Relaxed structures from a DFT study of As substituting for Si at the Σ11 (113)[1-10] symmetric tilt grain boundary in fluorite CoSi2

They can include metastable forms and reference structures, such as a clean host or a free molecule. Learned potentials proposed many of the starting structures, and made any amorphous part.

A periodic cell (AsCo32Si63), relaxed in r2SCAN:
96
Lattice="10.6311 0 0 0 10.6311 0 0 0 10.6311" pbc="T T T"
Si 1.324 1.331 1.324
Si 3.921 1.335 1.327
As 6.639 1.33 1.321
Si 9.354 1.336 1.328
Si 1.322 3.996 1.327
Si 3.98 3.99 1.32
Si 9.299 3.99 1.326
Si 6.637 4.051 1.327
Si 1.324 6.646 1.323
Si 6.639 6.647 1.323
Si 3.977 6.651 1.328
Si 9.299 6.651 1.328
Si 6.638 9.248 1.328
Si 1.322 9.305 1.327
Si 3.98 9.302 1.326
Si 9.298 9.302 1.321
Co 2.647 -0.001 2.659
Co 7.968 0.004 2.655
Co -0.001 2.667 2.659
Co 5.309 2.662 2.654
Co 2.654 5.318 2.653
Co 7.972 5.324 2.659
Co 5.304 7.972 2.66
Co 10.623 7.979 2.653
Si 1.322 1.336 3.988
Si 3.98 1.328 3.983
Si 6.637 1.336 4.044
Si 9.299 1.333 3.982
Si 1.327 3.992 3.985
Si 3.982 3.99 3.983
Si 6.642 3.989 3.982
Si 9.299 3.997 3.989
Si 3.978 6.643 3.985
Si 9.3 6.649 3.984
Si 1.322 6.651 3.983
Si 6.638 6.651 3.988
Si 1.321 9.3 3.984
Si 3.976 9.305 3.99
Si 6.637 9.302 3.982
Si 9.293 9.311 3.982
Co 5.305 -0.001 5.317
Co 10.623 0.006 5.309
Co 2.653 2.661 5.311
Co 7.973 2.667 5.316
Co 5.311 5.317 5.31
Co 10.628 5.322 5.315
Co 2.649 7.975 5.315
Co 7.966 7.979 5.31
Si 1.324 1.33 6.639
Si 3.977 1.336 6.643
Si 6.64 1.331 6.639
Si 9.298 1.336 6.643
Si 1.322 3.991 6.643
Si 3.978 3.991 6.636
Si 6.638 3.995 6.643
Si 9.301 3.991 6.642
Si 1.324 6.646 6.638
Si 6.639 6.646 6.638
Si 3.982 6.651 6.642
Si 9.293 6.651 6.643
Si 1.323 9.312 6.643
Si 3.978 9.301 6.642
Si 6.638 9.306 6.643
Si 9.3 9.3 6.636
Co 2.654 0.006 7.972
Co 7.973 -0.001 7.965
Co 5.304 2.667 7.965
Co 10.624 2.66 7.972
Co 2.649 5.323 7.967
Co 7.966 5.318 7.971
Co 5.311 7.979 7.971
Co 10.628 7.975 7.966
Si 6.638 1.335 9.241
Si 1.322 1.335 9.298
Si 3.981 1.333 9.296
Si 9.299 1.328 9.295
Si 1.321 3.992 9.293
Si 3.976 3.997 9.297
Si 6.637 3.99 9.295
Si 9.293 3.99 9.303
Si 3.978 6.649 9.293
Si 9.301 6.643 9.292
Si 1.322 6.651 9.303
Si 6.638 6.651 9.297
Si 1.327 9.3 9.293
Si 3.983 9.311 9.303
Si 6.642 9.302 9.294
Si 9.3 9.305 9.296
Co 5.309 0.002 10.627
Co 10.63 -0.001 10.623
Co 2.647 2.667 10.622
Co 7.968 2.662 10.627
Co 5.305 5.324 10.623
Co 10.623 5.318 10.629
Co 2.654 7.979 10.628
Co 7.973 7.973 10.622

A periodic cell (AsCo60Si119), relaxed in r2SCAN with the first 26 atoms held:
180
Lattice="9.3966 6.233 0 -5.638 6.233 0 0 0 24.167" pbc="T T T"
Si -1.751 3.025 0.036
Si 1.753 2.995 0.038
Si 3.632 9.229 0.038
Si 0.128 9.258 0.036
Si -3.774 4.719 1.103
Si 3.744 4.719 1.103
Si 0.012 4.784 1.135
Si 1.891 11.017 1.135
Si -1.89 6.442 1.382
Si 5.627 6.442 1.382
Si 0.009 0.153 1.489
Si 1.889 6.386 1.489
Si 1.903 6.186 22.574
Si 3.783 12.419 22.574
Si -1.891 6.326 22.694
Si 5.626 6.326 22.694
Co -0.003 2.228 22.853
Co 1.876 8.461 22.853
Si -3.765 4.527 23.04
Si 3.752 4.527 23.04
Si -0.001 4.692 23.037
Si 1.878 10.925 23.037
Co -3.831 6.83 24.094
Co 3.687 6.83 24.094
Co 0.06 6.886 24.142
Co 7.578 6.886 24.142
Co -1.873 4.11 2.03
Co 5.644 4.109 2.03
Co 1.869 4.045 2.052
Co 3.749 10.278 2.053
Si 1.883 1.767 2.286
Si -0.002 8.032 2.283
Si 3.761 8 2.287
Si 7.516 8.033 2.284
Si -0.013 3.492 3.288
Si 3.767 3.488 3.27
Si 1.867 9.723 3.285
Si 5.648 9.724 3.272
Co -1.875 7.442 3.45
Co 5.642 7.444 3.449
Co -0.003 1.215 3.48
Co 1.876 7.448 3.48
Si 1.875 5.194 4.043
Si 5.639 5.201 4.049
Si 3.759 11.428 4.043
Si -1.877 5.2 4.051
Si -3.753 6.882 4.72
Si -0.006 6.892 4.74
Si 3.764 6.88 4.718
Si 7.511 6.894 4.74
Co -3.756 4.631 5.247
Co 3.756 4.628 5.241
Co -0.003 4.637 5.258
Co 1.88 10.87 5.251
Si -0.004 2.331 5.55
Si -1.874 8.555 5.543
Si 1.874 8.563 5.549
Si 5.643 8.557 5.541
Si -1.882 4.067 6.438
Si 1.879 4.057 6.425
Si 5.635 4.053 6.419
Si 3.759 10.29 6.42
Co 1.88 1.748 6.722
Co 3.756 7.98 6.72
Co -0.001 7.993 6.76
Co 7.517 8.001 6.76
Si -3.763 5.738 7.241
Si 0.008 5.739 7.249
Si 3.743 5.737 7.233
Si 7.53 5.744 7.237
Si 0.004 1.195 7.947
Si 1.884 7.426 7.948
Si 5.631 7.427 7.941
Si -1.885 7.429 7.952
Co -1.879 5.195 8.503
Co 1.879 5.176 8.503
Co 5.633 5.181 8.458
Co 3.762 11.411 8.495
Si -1.881 2.906 8.731
Si 1.889 2.861 8.67
Si -0.008 9.131 8.732
Si 3.76 9.098 8.663
Si -3.68 4.613 9.687
Si -0.072 4.627 9.677
Si 3.839 4.599 9.681
Si 1.807 10.857 9.655
Co 0.032 2.343 9.991
Co -1.904 8.52 10.011
Co 5.612 8.535 9.994
Co 1.905 8.576 9.99
Si -0.018 0.066 10.467
Si 5.651 6.199 10.486
Si 1.855 6.296 10.482
Si -1.867 6.155 10.608
Co 1.877 4.012 10.763
Co 3.765 10.246 10.758
Si 3.759 7.795 10.936
Si 7.52 7.953 10.936
Si 1.879 1.555 10.953
Si 0.008 7.957 10.957
Co 7.609 5.676 11.908
Co 0.068 5.642 12.014
Co 3.664 5.604 11.978
Si 3.617 3.226 12.12
Si 0.125 3.253 12.121
Co -3.82 5.59 12.06
Si 2.003 9.507 12.117
Si 5.518 9.461 12.108
Si 1.865 1.451 13.219
Si 0.011 7.747 13.185
Si 3.719 7.735 13.198
Si 7.566 7.808 13.166
As 5.652 5.997 13.414
Si -1.871 6.029 13.464
Si 1.88 6.088 13.566
Si 3.73 12.319 13.562
Co 0.019 2.203 14.145
Co -1.889 8.361 14.117
Co 1.879 8.433 14.141
Co 5.634 8.361 14.105
Si -3.756 4.437 14.369
Si -0.003 4.481 14.374
Si 3.716 4.385 14.452
Si 1.918 10.645 14.486
Si -1.887 2.749 15.365
Si 1.884 2.747 15.385
Si -0.017 8.976 15.369
Si 3.78 8.977 15.382
Co -1.887 5.029 15.538
Co 1.872 5.037 15.577
Co 5.629 5.034 15.551
Co 3.778 11.265 15.576
Si 0.007 1.053 16.141
Si -1.883 7.272 16.144
Si 1.876 7.288 16.142
Si 5.639 7.292 16.171
Si -3.746 5.589 16.839
Si -0.013 5.599 16.814
Si 3.758 5.596 16.846
Si 7.517 5.606 16.824
Co -0.005 7.851 17.342
Co 7.522 7.853 17.345
Co 1.885 1.611 17.355
Co 3.756 7.85 17.355
Si -1.884 3.924 17.639
Si 1.881 3.916 17.648
Si 5.631 3.924 17.639
Si 3.766 10.152 17.651
Si 0.004 2.191 18.522
Si -1.876 8.417 18.535
Si 1.874 8.424 18.521
Si 5.642 8.418 18.535
Co -0.001 4.502 18.816
Co 1.878 10.735 18.814
Co -3.756 4.483 18.857
Co 3.76 4.483 18.854
Si -3.766 6.739 19.344
Si 0.006 6.745 19.339
Si 3.75 6.741 19.345
Si 7.526 6.745 19.342
Si -1.872 5.055 20.046
Si 1.874 5.056 20.04
Si 5.644 5.055 20.044
Si 3.754 11.288 20.041
Co 0 1.07 20.596
Co -1.877 7.291 20.596
Co 1.878 7.303 20.596
Co 5.641 7.291 20.595
Si 3.764 3.348 20.828
Si -0.008 3.387 20.763
Si 1.872 9.62 20.763
Si 5.644 9.581 20.83
Si 1.952 1.624 21.768
Si -0.08 7.879 21.785
Si 3.83 7.857 21.767
Si 7.438 7.878 21.788
Co 1.85 3.909 22.082
Co -1.854 3.959 22.098
Co 5.663 3.96 22.097
Co 3.729 10.142 22.082

A periodic cell (AsCo60Si119), relaxed in r2SCAN with the first 26 atoms held:
180
Lattice="9.3966 6.233 0 -5.638 6.233 0 0 0 24.167" pbc="T T T"
Si -1.751 3.025 0.036
Si 1.753 2.995 0.038
Si 3.632 9.229 0.038
Si 0.128 9.258 0.036
Si -3.774 4.719 1.103
Si 3.744 4.719 1.103
Si 0.012 4.784 1.135
Si 1.891 11.017 1.135
Si -1.89 6.442 1.382
Si 5.627 6.442 1.382
Si 0.009 0.153 1.489
Si 1.889 6.386 1.489
Si 1.903 6.186 22.574
Si 3.783 12.419 22.574
Si -1.891 6.326 22.694
Si 5.626 6.326 22.694
Co -0.003 2.228 22.853
Co 1.876 8.461 22.853
Si -3.765 4.527 23.04
Si 3.752 4.527 23.04
Si -0.001 4.692 23.037
Si 1.878 10.925 23.037
Co -3.831 6.83 24.094
Co 3.687 6.83 24.094
Co 0.06 6.886 24.142
Co 7.578 6.886 24.142
Co -1.873 4.109 2.029
Co 5.645 4.109 2.03
Co 1.87 4.045 2.053
Co 3.749 10.278 2.053
Si 1.882 1.766 2.286
Si -0.001 8.032 2.284
Si 3.762 8 2.287
Si 7.516 8.032 2.284
Si -0.013 3.489 3.285
Si 3.769 3.488 3.271
Si 1.867 9.724 3.288
Si 5.647 9.722 3.272
Co -1.875 7.442 3.449
Co -0.003 1.213 3.48
Co 1.877 7.448 3.481
Co 5.643 7.442 3.451
Si 1.878 5.193 4.045
Si 3.756 11.426 4.045
Si -1.879 5.199 4.051
Si 5.642 5.2 4.051
Si -3.753 6.878 4.717
Si -0.006 6.891 4.741
Si 3.765 6.879 4.719
Si 7.512 6.891 4.742
Co -3.759 4.628 5.246
Co 3.762 4.628 5.243
Co -0.004 4.635 5.253
Co 1.879 10.869 5.259
Si -1.874 8.554 5.542
Si 5.645 8.555 5.543
Si -0.005 2.328 5.55
Si 1.875 8.563 5.55
Si 1.88 4.048 6.413
Si -1.883 4.059 6.434
Si 5.636 4.062 6.435
Si 3.76 10.29 6.427
Co 1.879 1.74 6.719
Co 3.761 7.98 6.721
Co -0.003 7.997 6.761
Co 7.517 7.996 6.762
Si -3.767 5.733 7.241
Si 0.003 5.74 7.24
Si 3.756 5.736 7.235
Si 7.527 5.74 7.249
Si 0.005 1.191 7.947
Si 1.884 7.424 7.939
Si -1.886 7.424 7.951
Si 5.632 7.426 7.952
Co -1.885 5.186 8.494
Co 1.881 5.166 8.473
Co 5.637 5.19 8.498
Co 3.761 11.41 8.507
Si -1.884 2.895 8.737
Si 1.885 2.856 8.665
Si -0.008 9.134 8.733
Si 3.77 9.095 8.669
Si -3.679 4.598 9.692
Si -0.072 4.615 9.655
Si 3.839 4.597 9.678
Si 1.81 10.86 9.675
Co 0.032 2.333 9.994
Co -1.907 8.521 10.005
Co 5.615 8.518 10.008
Co 1.908 8.579 9.983
Si 1.858 6.299 10.413
Si -0.019 0.057 10.49
Si -1.871 6.155 10.588
Si 5.652 6.153 10.601
Co 1.881 4.024 10.751
Co 3.765 10.244 10.767
Si 3.754 7.783 10.936
Si 0.009 7.939 10.933
Si 1.882 1.554 10.953
Si 7.526 7.949 10.954
Co 0.055 5.663 11.925
Co 3.72 5.597 11.995
Co 7.59 5.65 12.01
Si 3.621 3.227 12.116
Si 0.131 3.254 12.121
Co -3.81 5.585 12.057
Si 1.998 9.496 12.109
Si 5.54 9.462 12.113
Si 1.868 1.446 13.217
Si -0.015 7.817 13.164
Si 3.77 7.754 13.197
Si 7.532 7.751 13.185
Si -1.853 6.026 13.459
Si 5.639 6.035 13.464
As 1.864 6.082 13.524
Si 3.751 12.315 13.567
Co 0.01 2.181 14.139
Co -1.893 8.36 14.123
Co 1.885 8.449 14.13
Co 5.638 8.374 14.118
Si -3.757 4.45 14.372
Si 3.797 4.385 14.434
Si 1.878 10.716 14.374
Si -0.045 4.403 14.46
Si -1.893 2.748 15.368
Si 1.886 2.746 15.381
Si -0.003 8.981 15.372
Si 3.772 8.985 15.38
Co -1.892 5.04 15.55
Co 5.641 5.038 15.546
Co 1.881 5.036 15.566
Co 3.761 11.262 15.569
Si 0.001 1.048 16.141
Si 5.638 7.28 16.144
Si -1.884 7.279 16.151
Si 1.883 7.31 16.17
Si -3.759 5.591 16.838
Si -0.007 5.607 16.822
Si 3.767 5.595 16.84
Si 7.515 5.6 16.814
Co -0.005 7.855 17.347
Co 7.518 7.85 17.342
Co 1.878 1.617 17.352
Co 3.766 7.849 17.355
Si -1.887 3.923 17.641
Si 1.883 3.923 17.64
Si 5.633 3.927 17.642
Si 3.764 10.153 17.645
Si -0.002 2.191 18.522
Si -1.881 8.419 18.535
Si 1.88 8.427 18.525
Si 5.645 8.419 18.534
Co 0 4.502 18.812
Co 1.88 10.735 18.815
Co -3.757 4.484 18.856
Co 3.758 4.485 18.852
Si -3.767 6.742 19.342
Si 0.006 6.745 19.341
Si 3.752 6.741 19.345
Si 7.524 6.745 19.338
Si -1.872 5.056 20.044
Si 1.874 5.056 20.04
Si 5.644 5.056 20.044
Si 3.754 11.289 20.041
Co -0.001 1.07 20.595
Co -1.877 7.291 20.596
Co 1.879 7.304 20.595
Co 5.641 7.291 20.595
Si 3.764 3.349 20.827
Si -0.007 3.387 20.762
Si 1.872 9.622 20.764
Si 5.643 9.581 20.829
Si 1.951 1.625 21.767
Si -0.08 7.879 21.786
Si 3.831 7.858 21.768
Si 7.438 7.879 21.786
Co 1.85 3.909 22.082
Co -1.854 3.96 22.097
Co 5.663 3.96 22.096
Co 3.729 10.142 22.083

A periodic cell (AsCo60Si119), relaxed in r2SCAN with the first 26 atoms held:
180
Lattice="9.3966 6.233 0 -5.638 6.233 0 0 0 24.167" pbc="T T T"
Si -1.751 3.025 0.036
Si 1.753 2.995 0.038
Si 3.632 9.229 0.038
Si 0.128 9.258 0.036
Si -3.774 4.719 1.103
Si 3.744 4.719 1.103
Si 0.012 4.784 1.135
Si 1.891 11.017 1.135
Si -1.89 6.442 1.382
Si 5.627 6.442 1.382
Si 0.009 0.153 1.489
Si 1.889 6.386 1.489
Si 1.903 6.186 22.574
Si 3.783 12.419 22.574
Si -1.891 6.326 22.694
Si 5.626 6.326 22.694
Co -0.003 2.228 22.853
Co 1.876 8.461 22.853
Si -3.765 4.527 23.04
Si 3.752 4.527 23.04
Si -0.001 4.692 23.037
Si 1.878 10.925 23.037
Co -3.831 6.83 24.094
Co 3.687 6.83 24.094
Co 0.06 6.886 24.142
Co 7.578 6.886 24.142
Co -1.873 4.11 2.03
Co 5.644 4.111 2.029
Co 1.869 4.046 2.052
Co 3.749 10.279 2.052
Si 1.882 1.767 2.285
Si -0.001 8.034 2.283
Si 3.762 8.001 2.285
Si 7.516 8.033 2.282
Si -0.013 3.492 3.286
Si 3.768 3.49 3.269
Si 1.867 9.725 3.285
Si 5.648 9.725 3.271
Co -1.875 7.444 3.447
Co 5.643 7.445 3.45
Co -0.003 1.216 3.478
Co 1.876 7.449 3.478
Si -1.878 5.203 4.048
Si 1.876 5.196 4.042
Si 5.639 5.203 4.048
Si 3.758 11.429 4.043
Si -3.753 6.883 4.716
Si -0.007 6.895 4.738
Si 3.763 6.884 4.715
Si 7.512 6.896 4.737
Co -3.756 4.634 5.244
Co 3.758 4.631 5.242
Co -0.005 4.639 5.254
Co 1.877 10.871 5.253
Si -0.002 2.333 5.548
Si -1.875 8.558 5.538
Si 1.87 8.566 5.546
Si 5.644 8.561 5.54
Si -1.882 4.068 6.437
Si 1.875 4.056 6.416
Si 5.634 4.064 6.427
Si 3.762 10.294 6.418
Co 1.882 1.749 6.718
Co 3.754 7.99 6.718
Co -0.006 7.999 6.758
Co 7.521 8.005 6.759
Si -3.758 5.74 7.238
Si -0.003 5.742 7.243
Si 3.746 5.749 7.219
Si 7.532 5.754 7.222
Si 0.009 1.198 7.946
Si -1.889 7.419 7.95
Si 1.881 7.426 7.939
Si 5.633 7.441 7.923
Co -1.885 5.184 8.509
Co 1.868 5.18 8.489
Co 5.636 5.189 8.484
Co 3.773 11.415 8.494
Si -1.881 2.898 8.735
Si 1.878 2.856 8.668
Si -0.009 9.113 8.728
Si 3.777 9.089 8.673
Si 3.787 4.522 9.54
Si 1.858 10.774 9.516
Si -3.687 4.603 9.704
Si -0.064 4.629 9.679
Co 0.041 2.347 9.993
Co -1.905 8.514 10.006
Co 5.612 8.527 10.02
Co 1.903 8.567 9.988
Si -0.046 0.067 10.501
Si 1.867 6.294 10.493
Si -1.867 6.149 10.613
As 5.644 6.095 10.655
Co 1.909 4.038 10.775
Co 3.735 10.27 10.777
Si 1.88 1.548 10.95
Si 3.736 7.823 10.976
Si 0.005 7.952 10.962
Si 7.553 8.022 10.982
Co 0.074 5.656 12.009
Si 3.617 3.219 12.138
Si 0.139 3.267 12.124
Co -3.82 5.602 12.055
Co 7.611 5.652 12.148
Si 1.999 9.492 12.142
Si 5.504 9.475 12.131
Co 3.676 5.597 12.183
Si 1.869 1.47 13.218
Si 3.75 7.705 13.238
Si 0.017 7.763 13.194
Si 7.522 7.766 13.207
Si -1.868 6.037 13.462
Si 1.864 6.097 13.6
Si 5.644 6.072 13.597
Si 3.757 12.336 13.6
Co 0.012 2.21 14.141
Co -1.885 8.36 14.125
Co 5.628 8.403 14.136
Co 1.887 8.431 14.153
Si 3.762 4.441 14.396
Si -3.761 4.468 14.384
Si -0.001 4.487 14.381
Si 1.875 10.714 14.397
Si -1.884 2.766 15.369
Si 1.894 2.755 15.382
Si -0.011 8.987 15.374
Si 3.764 8.998 15.39
Co -1.881 5.045 15.54
Co 1.88 5.03 15.587
Co 5.632 5.025 15.597
Co 3.763 11.273 15.589
Si 0.001 1.06 16.137
Si 1.882 7.284 16.145
Si 5.635 7.279 16.146
Si -1.88 7.283 16.152
Si -3.749 5.59 16.841
Si -0.007 5.597 16.817
Si 7.517 5.603 16.828
Si 3.758 5.587 16.851
Co 0 7.844 17.348
Co 7.517 7.855 17.339
Co 1.88 1.611 17.354
Co 3.761 7.843 17.355
Si -1.885 3.928 17.637
Si 1.884 3.914 17.652
Si 5.632 3.913 17.66
Si 3.764 10.15 17.653
Si -0.001 2.191 18.521
Si -1.877 8.416 18.535
Si 1.88 8.423 18.523
Si 5.642 8.417 18.533
Co -0.002 4.499 18.818
Co 1.883 10.732 18.825
Co -3.754 4.482 18.859
Co 3.757 4.479 18.866
Si -3.766 6.739 19.343
Si 0.007 6.741 19.342
Si 3.752 6.737 19.344
Si 7.524 6.744 19.335
Si -1.873 5.053 20.047
Si 1.872 5.053 20.044
Si 5.645 5.053 20.047
Si 3.757 11.287 20.043
Co -0.001 1.069 20.594
Co -1.877 7.289 20.595
Co 1.88 7.302 20.596
Co 5.641 7.29 20.595
Si 3.764 3.344 20.834
Si -0.008 3.385 20.764
Si 1.873 9.617 20.767
Si 5.644 9.579 20.83
Si 1.951 1.623 21.769
Si -0.08 7.878 21.788
Si 3.831 7.857 21.769
Si 7.438 7.878 21.787
Co 1.849 3.907 22.085
Co -1.854 3.959 22.099
Co 5.663 3.959 22.099
Co 3.73 10.141 22.084

A periodic cell (AsCo60Si119), relaxed in r2SCAN with the first 26 atoms held:
180
Lattice="9.3966 6.233 0 -5.638 6.233 0 0 0 24.167" pbc="T T T"
Si -1.751 3.025 0.036
Si 1.753 2.995 0.038
Si 3.632 9.229 0.038
Si 0.128 9.258 0.036
Si -3.774 4.719 1.103
Si 3.744 4.719 1.103
Si 0.012 4.784 1.135
Si 1.891 11.017 1.135
Si -1.89 6.442 1.382
Si 5.627 6.442 1.382
Si 0.009 0.153 1.489
Si 1.889 6.386 1.489
Si 1.903 6.186 22.574
Si 3.783 12.419 22.574
Si -1.891 6.326 22.694
Si 5.626 6.326 22.694
Co -0.003 2.228 22.853
Co 1.876 8.461 22.853
Si -3.765 4.527 23.04
Si 3.752 4.527 23.04
Si -0.001 4.692 23.037
Si 1.878 10.925 23.037
Co -3.831 6.83 24.094
Co 3.687 6.83 24.094
Co 0.06 6.886 24.142
Co 7.578 6.886 24.142
Co -1.873 4.11 2.031
Co 5.644 4.11 2.03
Co 1.87 4.046 2.055
Co 3.749 10.279 2.054
Si 1.883 1.767 2.288
Si -0.001 8.033 2.285
Si 3.761 8 2.288
Si 7.516 8.033 2.285
Si -0.012 3.492 3.289
Si 3.768 3.491 3.274
Si 1.866 9.725 3.289
Si 5.647 9.724 3.274
Co -0.003 1.215 3.481
Co -1.874 7.444 3.452
Co 1.876 7.448 3.482
Co 5.642 7.444 3.451
Si 1.877 5.194 4.048
Si 3.756 11.427 4.047
Si -1.878 5.201 4.053
Si 5.638 5.201 4.052
Si -3.753 6.881 4.721
Si -0.006 6.894 4.745
Si 3.764 6.882 4.722
Si 7.51 6.893 4.742
Co -3.758 4.63 5.248
Co 3.759 4.631 5.25
Co -0.003 4.638 5.26
Co 1.876 10.87 5.259
Si -1.874 8.557 5.546
Si 5.641 8.556 5.545
Si -0.004 2.331 5.552
Si 1.873 8.564 5.553
Si -1.883 4.063 6.438
Si 1.879 4.057 6.427
Si 5.634 4.066 6.437
Si 3.758 10.289 6.425
Co 1.882 1.747 6.724
Co 3.756 7.98 6.726
Co -0.002 8.002 6.766
Co 7.514 7.998 6.76
Si -3.766 5.737 7.243
Si 0.007 5.744 7.25
Si 3.75 5.738 7.245
Si 7.523 5.742 7.248
Si 0.003 1.191 7.942
Si -1.887 7.429 7.96
Si 1.883 7.43 7.956
Si 5.631 7.426 7.95
Co -1.882 5.19 8.501
Co 1.879 5.177 8.5
Co 5.634 5.19 8.502
Co 3.756 11.407 8.496
Si -1.885 2.896 8.735
Si 1.889 2.858 8.671
Si -0.007 9.143 8.732
Si 3.761 9.091 8.673
Si -3.679 4.596 9.681
Si -0.077 4.612 9.67
Si 3.837 4.6 9.696
Si 1.807 10.855 9.677
Co 0.03 2.329 9.986
Co -1.901 8.517 10.032
Co 5.614 8.514 10.007
Co 1.901 8.573 10.02
Si -0.028 0.062 10.472
Si 1.859 6.288 10.478
Si -1.874 6.143 10.603
Si 5.653 6.153 10.605
Co 1.872 4.015 10.754
Co 3.774 10.257 10.753
Si 1.872 1.543 10.949
Si 3.763 7.783 10.949
Si 0.003 7.919 10.907
Si 7.525 7.953 10.953
Co -3.825 5.582 12.049
Co 0.061 5.582 12.005
Co 3.68 5.601 12.047
Co 7.601 5.667 12.004
Si 0.117 3.224 12.117
Si 3.532 3.245 12.124
Si 5.508 9.447 12.117
Si 2.104 9.521 12.126
As 0.021 7.726 13.15
Si 1.866 1.443 13.215
Si 3.748 7.689 13.215
Si 7.535 7.759 13.186
Si -1.915 5.963 13.448
Si 5.649 6.035 13.46
Si 1.906 6.042 13.573
Si 3.749 12.322 13.576
Co 0.015 2.184 14.142
Co -1.89 8.363 14.115
Co 1.899 8.447 14.138
Co 5.63 8.358 14.115
Si -3.771 4.424 14.383
Si 3.775 4.428 14.382
Si -0.002 4.459 14.372
Si 1.875 10.719 14.375
Si -1.886 2.745 15.36
Si 1.895 2.744 15.375
Si -0.005 9.008 15.408
Si 3.769 8.98 15.378
Co -1.885 5.029 15.531
Co 5.635 5.039 15.54
Co 1.887 5.024 15.564
Co 3.758 11.259 15.57
Si 0.002 1.047 16.14
Si -1.881 7.27 16.143
Si 1.885 7.281 16.134
Si 5.638 7.278 16.144
Si -3.753 5.582 16.831
Si -0.004 5.592 16.804
Si 3.765 5.585 16.835
Si 7.513 5.598 16.814
Co 1.884 1.605 17.347
Co 0 7.843 17.34
Co 3.761 7.84 17.348
Co 7.517 7.848 17.339
Si -1.884 3.92 17.631
Si 1.885 3.911 17.64
Si 5.634 3.926 17.648
Si 3.763 10.146 17.642
Si 0.002 2.187 18.517
Si -1.876 8.413 18.53
Si 1.881 8.42 18.518
Si 5.641 8.414 18.53
Co 0 4.498 18.809
Co 1.881 10.732 18.815
Co -3.756 4.479 18.851
Co 3.759 4.479 18.853
Si -3.766 6.736 19.34
Si 0.008 6.739 19.337
Si 3.751 6.737 19.341
Si 7.525 6.742 19.336
Si -1.872 5.051 20.041
Si 1.874 5.052 20.037
Si 5.645 5.054 20.046
Si 3.756 11.286 20.039
Co 0.001 1.069 20.593
Co -1.876 7.288 20.592
Co 1.879 7.301 20.593
Co 5.641 7.289 20.593
Si 3.764 3.346 20.827
Si -0.007 3.385 20.76
Si 1.873 9.618 20.762
Si 5.644 9.579 20.826
Si 1.952 1.623 21.766
Si -0.08 7.878 21.785
Si 3.83 7.857 21.766
Si 7.439 7.878 21.784
Co 1.849 3.908 22.081
Co -1.854 3.959 22.096
Co 5.662 3.959 22.097
Co 3.729 10.141 22.082
